Relaxed crystal structures

Gd8RuTa7O32 (C2), relaxed in r2SCAN:
{"group": "I2", "cell": {"a": 10.325, "b": 11.032, "c": 10.716, "beta": 97.08}, "sites": [["Ru", "2a", 0, 0.9905, 0], ["Ta", "2a", 0, 0.4992, 0], ["Ta", "2b", 0.5, -0.001, 0], ["Ta", "2b", 0.5, 0.4986, 0], ["Ta", "4c", -0.0004, 0.8104, 0.25], ["Ta", "4c", -0.0002, 0.3092, 0.2499], ["Gd", "4c", 0.2506, 0.7712, -0.0002], ["Gd", "4c", 0.2489, 0.2701, -0.0006], ["Gd", "4c", 0.2488, 0.0367, 0.2498], ["Gd", "4c", 0.7497, 0.0383, 0.2505], ["O", "4c", 0.1179, 0.1044, 0.0728], ["O", "4c", 0.6234, 0.1106, 0.072], ["O", "4c", 0.1244, 0.6091, 0.0724], ["O", "4c", 0.1236, 0.11, 0.5719], ["O", "4c", 0.8745, 0.1999, 0.1787], ["O", "4c", 0.3739, 0.1999, 0.1791], ["O", "4c", 0.8762, 0.6997, 0.1774], ["O", "4c", 0.8764, 0.1982, 0.6778], ["O", "4c", 0.1117, 0.8696, 0.1234], ["O", "4c", 0.614, 0.8731, 0.1282], ["O", "4c", 0.1144, 0.3712, 0.1282], ["O", "4c", 0.1144, 0.8714, 0.6267], ["O", "4c", 0.1133, 0.941, 0.8726], ["O", "4c", 0.6147, 0.9361, 0.8785], ["O", "4c", 0.1137, 0.4361, 0.8783], ["O", "4c", 0.1137, 0.9363, 0.3773]]}

Gd8OsTa7O32 (C2), relaxed in r2SCAN:
{"group": "I2", "cell": {"a": 10.331, "b": 11.04, "c": 10.722, "beta": 97.05}, "sites": [["Os", "2a", 0, 0.9894, 0], ["Ta", "2a", 0, 0.4993, 0], ["Ta", "2b", 0.5, 0.999, 0], ["Ta", "2b", 0.5, 0.4981, 0], ["Ta", "4c", 0.999, 0.8104, 0.2506], ["Ta", "4c", 0.9999, 0.3092, 0.2498], ["Gd", "4c", 0.2516, 0.7708, 0.9996], ["Gd", "4c", 0.2479, 0.269, 1], ["Gd", "4c", 0.2491, 0.0373, 0.25], ["Gd", "4c", 0.7492, 0.0383, 0.2509], ["O", "4c", 0.1198, 0.1049, 0.0737], ["O", "4c", 0.6231, 0.1104, 0.0723], ["O", "4c", 0.1243, 0.6093, 0.072], ["O", "4c", 0.1235, 0.1094, 0.5718], ["O", "4c", 0.8746, 0.2, 0.179], ["O", "4c", 0.3745, 0.2002, 0.1795], ["O", "4c", 0.8757, 0.7003, 0.1774], ["O", "4c", 0.8764, 0.1985, 0.6772], ["O", "4c", 0.1106, 0.8693, 0.1219], ["O", "4c", 0.6139, 0.8729, 0.1282], ["O", "4c", 0.1145, 0.3716, 0.1284], ["O", "4c", 0.1145, 0.8707, 0.626], ["O", "4c", 0.1132, 0.9423, 0.8716], ["O", "4c", 0.6148, 0.9362, 0.8786], ["O", "4c", 0.1136, 0.4361, 0.8783], ["O", "4c", 0.1132, 0.9366, 0.3765]]}

Gd8Ta7ReO32 (C2), relaxed in r2SCAN:
{"group": "I2", "cell": {"a": 10.316, "b": 11.026, "c": 10.704, "beta": 96.6}, "sites": [["Re", "2a", 0, 0.9959, 0], ["Ta", "2a", 0, 0.5004, 0], ["Ta", "2b", 0.5, 0.9997, 0], ["Ta", "2b", 0.5, 0.4993, 0], ["Ta", "4c", 1.0014, 0.8072, 0.2505], ["Ta", "4c", 1.0002, 0.3085, 0.25], ["Gd", "4c", 0.2499, 0.7708, 1.0002], ["Gd", "4c", 0.248, 0.2706, -0.0009], ["Gd", "4c", 0.2482, 0.0366, 0.2491], ["Gd", "4c", 0.75, 0.0372, 0.2498], ["O", "4c", 0.1189, 0.1112, 0.0728], ["O", "4c", 0.6231, 0.1107, 0.0731], ["O", "4c", 0.1233, 0.6105, 0.0737], ["O", "4c", 0.1233, 0.1098, 0.5729], ["O", "4c", 0.8754, 0.1983, 0.1787], ["O", "4c", 0.375, 0.1974, 0.1765], ["O", "4c", 0.8773, 0.6976, 0.1768], ["O", "4c", 0.8771, 0.1975, 0.6767], ["O", "4c", 0.1152, 0.873, 0.1295], ["O", "4c", 0.6149, 0.8732, 0.1291], ["O", "4c", 0.1147, 0.3732, 0.1294], ["O", "4c", 0.115, 0.8728, 0.6309], ["O", "4c", 0.1139, 0.9347, 0.8827], ["O", "4c", 0.6144, 0.9353, 0.8791], ["O", "4c", 0.1147, 0.4355, 0.8793], ["O", "4c", 0.1147, 0.9344, 0.3797]]}

Gd8Ta7WO32 (C2), relaxed in r2SCAN:
{"group": "I2", "cell": {"a": 10.332, "b": 11.033, "c": 10.7, "beta": 96.7}, "sites": [["W", "2a", 0, 1.0003, 0], ["Ta", "2a", 0, 0.4994, 0], ["Ta", "2b", 0.5, 0.9997, 0], ["Ta", "2b", 0.5, 0.5, 0], ["Ta", "4c", 0.0009, 0.8078, 0.2497], ["Ta", "4c", 0, 0.309, 0.2503], ["Gd", "4c", 0.2493, 0.7712, 0.0003], ["Gd", "4c", 0.2505, 0.2718, 0.9987], ["Gd", "4c", 0.249, 0.0364, 0.2497], ["Gd", "4c", 0.7504, 0.0372, 0.2497], ["O", "4c", 0.126, 0.1083, 0.0691], ["O", "4c", 0.6229, 0.1107, 0.0732], ["O", "4c", 0.1234, 0.6094, 0.0735], ["O", "4c", 0.1232, 0.1105, 0.5727], ["O", "4c", 0.8768, 0.1982, 0.1777], ["O", "4c", 0.3765, 0.1977, 0.1765], ["O", "4c", 0.8766, 0.698, 0.1766], ["O", "4c", 0.8765, 0.1977, 0.6783], ["O", "4c", 0.114, 0.8716, 0.129], ["O", "4c", 0.6145, 0.8729, 0.1284], ["O", "4c", 0.1141, 0.3714, 0.1281], ["O", "4c", 0.1148, 0.8737, 0.6307], ["O", "4c", 0.1152, 0.936, 0.8826], ["O", "4c", 0.6143, 0.9356, 0.8786], ["O", "4c", 0.1142, 0.4359, 0.8782], ["O", "4c", 0.1145, 0.9352, 0.3794]]}

Gd8IrTa7O32 (C2), relaxed in r2SCAN:
{"group": "I2", "cell": {"a": 10.329, "b": 11.039, "c": 10.723, "beta": 96.95}, "sites": [["Ir", "2a", 0, 0.9895, 0], ["Ta", "2a", 0, 0.499, 0], ["Ta", "2b", 0.5, 0.999, 0], ["Ta", "2b", 0.5, 0.4982, 0], ["Ta", "4c", 0.9999, 0.8099, 0.2506], ["Ta", "4c", 0.9998, 0.3091, 0.2501], ["Gd", "4c", 0.251, 0.7709, 1], ["Gd", "4c", 0.248, 0.2691, -0.0006], ["Gd", "4c", 0.2492, 0.0363, 0.2506], ["Gd", "4c", 0.7492, 0.0387, 0.2511], ["O", "4c", 0.1221, 0.1047, 0.074], ["O", "4c", 0.623, 0.1104, 0.0724], ["O", "4c", 0.1243, 0.6089, 0.0719], ["O", "4c", 0.1234, 0.1097, 0.5716], ["O", "4c", 0.8746, 0.1999, 0.1792], ["O", "4c", 0.3747, 0.1995, 0.179], ["O", "4c", 0.8757, 0.7006, 0.1771], ["O", "4c", 0.8764, 0.1982, 0.6777], ["O", "4c", 0.1113, 0.8685, 0.1233], ["O", "4c", 0.6141, 0.873, 0.1281], ["O", "4c", 0.1142, 0.3709, 0.1282], ["O", "4c", 0.1148, 0.8717, 0.6273], ["O", "4c", 0.1134, 0.943, 0.8731], ["O", "4c", 0.6147, 0.9358, 0.8785], ["O", "4c", 0.1136, 0.4361, 0.878], ["O", "4c", 0.1137, 0.9358, 0.3774]]}

Gd8RhTa7O32 (C2), relaxed in r2SCAN:
{"group": "I2", "cell": {"a": 10.325, "b": 11.029, "c": 10.718, "beta": 97.01}, "sites": [["Rh", "2a", 0, 0.99, 0], ["Ta", "2a", 0, 0.4988, 0], ["Ta", "2b", 0.5, 0.9988, 0], ["Ta", "2b", 0.5, 0.4989, 0], ["Ta", "4c", 0, 0.8102, 0.2498], ["Ta", "4c", 0.9997, 0.309, 0.2501], ["Gd", "4c", 0.2498, 0.7714, -0.0001], ["Gd", "4c", 0.2491, 0.2702, 0.999], ["Gd", "4c", 0.2493, 0.0357, 0.2506], ["Gd", "4c", 0.7498, 0.0385, 0.2506], ["O", "4c", 0.12, 0.1044, 0.0734], ["O", "4c", 0.6234, 0.1105, 0.0719], ["O", "4c", 0.1243, 0.6088, 0.0721], ["O", "4c", 0.1235, 0.1103, 0.5718], ["O", "4c", 0.8746, 0.1996, 0.1788], ["O", "4c", 0.3741, 0.1996, 0.179], ["O", "4c", 0.8762, 0.6996, 0.1774], ["O", "4c", 0.8762, 0.1978, 0.6783], ["O", "4c", 0.1119, 0.8692, 0.1243], ["O", "4c", 0.6141, 0.873, 0.128], ["O", "4c", 0.1142, 0.3705, 0.128], ["O", "4c", 0.1148, 0.8722, 0.6277], ["O", "4c", 0.1139, 0.9407, 0.8737], ["O", "4c", 0.6146, 0.9358, 0.8784], ["O", "4c", 0.1136, 0.4359, 0.878], ["O", "4c", 0.1139, 0.9357, 0.3781]]}

Gd8MnTa7O32 (C2), relaxed in r2SCAN:
{"group": "I2", "cell": {"a": 10.272, "b": 11.006, "c": 10.68, "beta": 96.46}, "sites": [["Mn", "2a", 0, 0.9986, 0], ["Ta", "2a", 0, 0.5004, 0], ["Ta", "2b", 0.5, 1.0007, 0], ["Ta", "2b", 0.5, 0.5006, 0], ["Ta", "4c", 0.0048, 0.8071, 0.2491], ["Ta", "4c", -0.0008, 0.3089, 0.2504], ["Gd", "4c", 0.2477, 0.7718, 0.0012], ["Gd", "4c", 0.2494, 0.2723, 0.9968], ["Gd", "4c", 0.2464, 0.0346, 0.2479], ["Gd", "4c", 0.7524, 0.0377, 0.2485], ["O", "4c", 0.1085, 0.1024, 0.0704], ["O", "4c", 0.6237, 0.1118, 0.0729], ["O", "4c", 0.1236, 0.6095, 0.0753], ["O", "4c", 0.1232, 0.1113, 0.5731], ["O", "4c", 0.8738, 0.1995, 0.1784], ["O", "4c", 0.3733, 0.1959, 0.174], ["O", "4c", 0.8783, 0.6986, 0.176], ["O", "4c", 0.878, 0.1965, 0.6781], ["O", "4c", 0.1213, 0.8707, 0.1339], ["O", "4c", 0.6174, 0.8747, 0.1288], ["O", "4c", 0.114, 0.3704, 0.128], ["O", "4c", 0.115, 0.875, 0.6335], ["O", "4c", 0.1055, 0.9379, 0.887], ["O", "4c", 0.6132, 0.9351, 0.8784], ["O", "4c", 0.115, 0.4365, 0.8784], ["O", "4c", 0.1165, 0.9333, 0.3821]]}

Gd7TiTa8O32 (C2), relaxed in r2SCAN:
{"group": "I2", "cell": {"a": 10.261, "b": 11.138, "c": 10.602, "beta": 96.42}, "sites": [["Ti", "2a", 0, 0.967, 0], ["Gd", "2a", 0, 0.5013, 0], ["Gd", "2b", 0.5, 0, 0], ["Gd", "2b", 0.5, 0.4966, 0], ["Gd", "4c", 0.0016, 0.2705, 0.2521], ["Gd", "4c", -0.0013, 0.7645, 0.2508], ["Ta", "4c", 0.2464, 0.2291, 0.0037], ["Ta", "4c", 0.2491, 0.7247, -0.0029], ["Ta", "4c", 0.2472, 0.0409, 0.2479], ["Ta", "4c", 0.7564, 0.0386, 0.2422], ["O", "4c", 0.1156, 0.9403, 0.162], ["O", "4c", 0.6287, 0.9292, 0.176], ["O", "4c", 0.1291, 0.4315, 0.1793], ["O", "4c", 0.1239, 0.9275, 0.6802], ["O", "4c", 0.8797, 0.836, 0.0681], ["O", "4c", 0.3717, 0.8364, 0.0695], ["O", "4c", 0.8764, 0.3374, 0.073], ["O", "4c", 0.873, 0.8385, 0.5753], ["O", "4c", 0.1324, 0.0893, 0.8916], ["O", "4c", 0.6333, 0.0996, 0.8727], ["O", "4c", 0.1378, 0.6009, 0.8696], ["O", "4c", 0.1383, 0.0988, 0.3787], ["O", "4c", 0.8506, 0.1815, 0.8584], ["O", "4c", 0.3586, 0.1671, 0.8767], ["O", "4c", 0.8642, 0.6661, 0.8767], ["O", "4c", 0.8648, 0.1643, 0.3706]]}

Gd7ZrTa8O32 (C2), relaxed in r2SCAN:
{"group": "I2", "cell": {"a": 10.282, "b": 10.977, "c": 10.68, "beta": 96.87}, "sites": [["Zr", "2a", 0, 0.9987, 0], ["Gd", "2a", 0, 0.4996, 0], ["Gd", "2b", 0.5, 0, 0], ["Gd", "2b", 0.5, 0.4997, 0], ["Gd", "4c", 0.0008, 0.2653, 0.2509], ["Gd", "4c", 0.9988, 0.766, 0.2483], ["Ta", "4c", 0.2486, 0.2283, 0.001], ["Ta", "4c", 0.2478, 0.7287, 1.0002], ["Ta", "4c", 0.2466, 0.0362, 0.2471], ["Ta", "4c", 0.7521, 0.0372, 0.249], ["O", "4c", 0.1152, 0.9299, 0.1724], ["O", "4c", 0.6263, 0.9266, 0.1771], ["O", "4c", 0.1315, 0.4242, 0.1778], ["O", "4c", 0.1263, 0.9249, 0.6766], ["O", "4c", 0.8777, 0.8438, 0.0656], ["O", "4c", 0.3718, 0.8407, 0.073], ["O", "4c", 0.8743, 0.3392, 0.0744], ["O", "4c", 0.8716, 0.8398, 0.5752], ["O", "4c", 0.1313, 0.0943, 0.8751], ["O", "4c", 0.6363, 0.1022, 0.8705], ["O", "4c", 0.1346, 0.6035, 0.8702], ["O", "4c", 0.1348, 0.1027, 0.3699], ["O", "4c", 0.8707, 0.1614, 0.8836], ["O", "4c", 0.3604, 0.1654, 0.8783], ["O", "4c", 0.864, 0.6633, 0.8778], ["O", "4c", 0.864, 0.1645, 0.3785]]}

Gd8RhTa7O32 (C2), relaxed in r2SCAN:
{"group": "C2", "cell": {"a": 13.943, "b": 11.028, "c": 10.324, "beta": 130.28}, "sites": [["Gd", "4c", 0.0001, 0, 0.2499], ["Gd", "4c", 0.0008, 0.4987, 0.2497], ["Gd", "4c", 0.2494, 0.7672, 0.4993], ["Gd", "4c", 0.2496, 0.7644, 0.9987], ["Rh", "2a", 0, 0.2185, 0], ["Ta", "2a", 0, 0.7275, 0], ["Ta", "2b", 0, 0.2275, 0.5], ["Ta", "2b", 0, 0.7275, 0.5], ["Ta", "4c", 0.25, 0.0377, 0.7496], ["Ta", "4c", 0.2498, 0.0388, 0.25], ["O", "4c", 0.0718, 0.3391, 0.4483], ["O", "4c", 0.0721, 0.8374, 0.9478], ["O", "4c", 0.0718, 0.839, 0.4484], ["O", "4c", 0.0732, 0.3329, 0.9528], ["O", "4c", 0.1216, 0.1644, 0.7363], ["O", "4c", 0.122, 0.6644, 0.7359], ["O", "4c", 0.122, 0.6646, 0.2356], ["O", "4c", 0.1242, 0.0979, 0.0124], ["O", "4c", 0.1265, 0.1691, 0.2405], ["O", "4c", 0.128, 0.1017, 0.5139], ["O", "4c", 0.128, 0.5993, 0.0138], ["O", "4c", 0.1277, 0.6008, 0.5128], ["O", "4c", 0.1774, 0.9281, 0.3013], ["O", "4c", 0.1784, 0.9265, 0.8022], ["O", "4c", 0.1787, 0.4282, 0.3041], ["O", "4c", 0.1792, 0.4283, 0.805]]}

Gd8RhTa7O32 (P1), relaxed in r2SCAN:
{"group": "P1", "cell": {"a": 9.545, "b": 8.934, "c": 9.483, "alpha": 111.91, "beta": 107.54, "gamma": 110.09}, "sites": [["Rh", "1a", 0.3398, 0.5206, 0.3473], ["Ta", "1a", 0.4915, 0.0067, 0.4972], ["Ta", "1a", 1.013, 0.5099, 0.4973], ["Ta", "1a", 0.4945, 0.5036, 1.0226], ["Ta", "1a", 0.0432, 0.2307, 0.8034], ["Ta", "1a", 0.57, 0.7523, 0.8288], ["Ta", "1a", 0.5646, 0.2517, 0.309], ["Ta", "1a", 0.0612, 0.75, 0.2911], ["Gd", "1a", 0.752, 0.2255, 0.0027], ["Gd", "1a", 0.7842, 0.7527, 0.5321], ["Gd", "1a", 0.2765, 0.2614, 0.5411], ["Gd", "1a", 0.2512, 0.7304, 0.0072], ["Gd", "1a", 1.0138, -0.0016, 1.0167], ["Gd", "1a", 0.7875, 0.4952, 0.7853], ["Gd", "1a", 0.2921, 0.0047, 0.7922], ["Gd", "1a", 0.7927, 0.003, 0.295], ["O", "1a", 0.2114, 0.2777, 0.2727], ["O", "1a", 0.0271, 0.7562, 0.9756], ["O", "1a", 0.1783, 0.6949, 0.7258], ["O", "1a", 0.0385, 0.3041, 0.4747], ["O", "1a", 0.6698, 0.186, 0.7245], ["O", "1a", 0.5117, 0.7858, 0.4664], ["O", "1a", 0.6854, 0.6993, 0.2405], ["O", "1a", 0.5303, 0.3029, 0.9953], ["O", "1a", 0.3686, 0.0619, 0.0917], ["O", "1a", 0.0328, 0.956, 0.3077], ["O", "1a", 0.3922, 0.5598, 0.5827], ["O", "1a", 0.0223, 0.4342, 0.8136], ["O", "1a", 0.8689, 0.0468, 0.5721], ["O", "1a", 0.5106, 0.9309, 0.8156], ["O", "1a", 0.8801, 0.5376, 0.0824], ["O", "1a", 0.5281, 0.4605, 0.3446], ["O", "1a", 0.9645, 0.2138, 0.9594], ["O", "1a", 0.7403, 0.7448, 0.7578], ["O", "1a", -0.01, 0.7193, 0.4576], ["O", "1a", 0.7534, 0.2739, 0.258], ["O", "1a", 0.4925, 0.2414, 0.4844], ["O", "1a", 0.2612, 0.8061, 0.2648], ["O", "1a", 0.4859, 0.7268, 0.9928], ["O", "1a", 0.2531, 0.2875, 0.7835], ["O", "1a", 0.7823, 0.9781, 0.0467], ["O", "1a", 0.0566, -0.006, 0.7947], ["O", "1a", 0.8198, 0.4927, 0.5483], ["O", "1a", 0.1379, 0.5614, 0.359], ["O", "1a", 0.3122, 1.007, 0.5586], ["O", "1a", 0.5819, 0.0385, 0.3409], ["O", "1a", 0.3138, 0.4835, 0.097], ["O", "1a", 0.558, 0.5088, 0.8347]]}
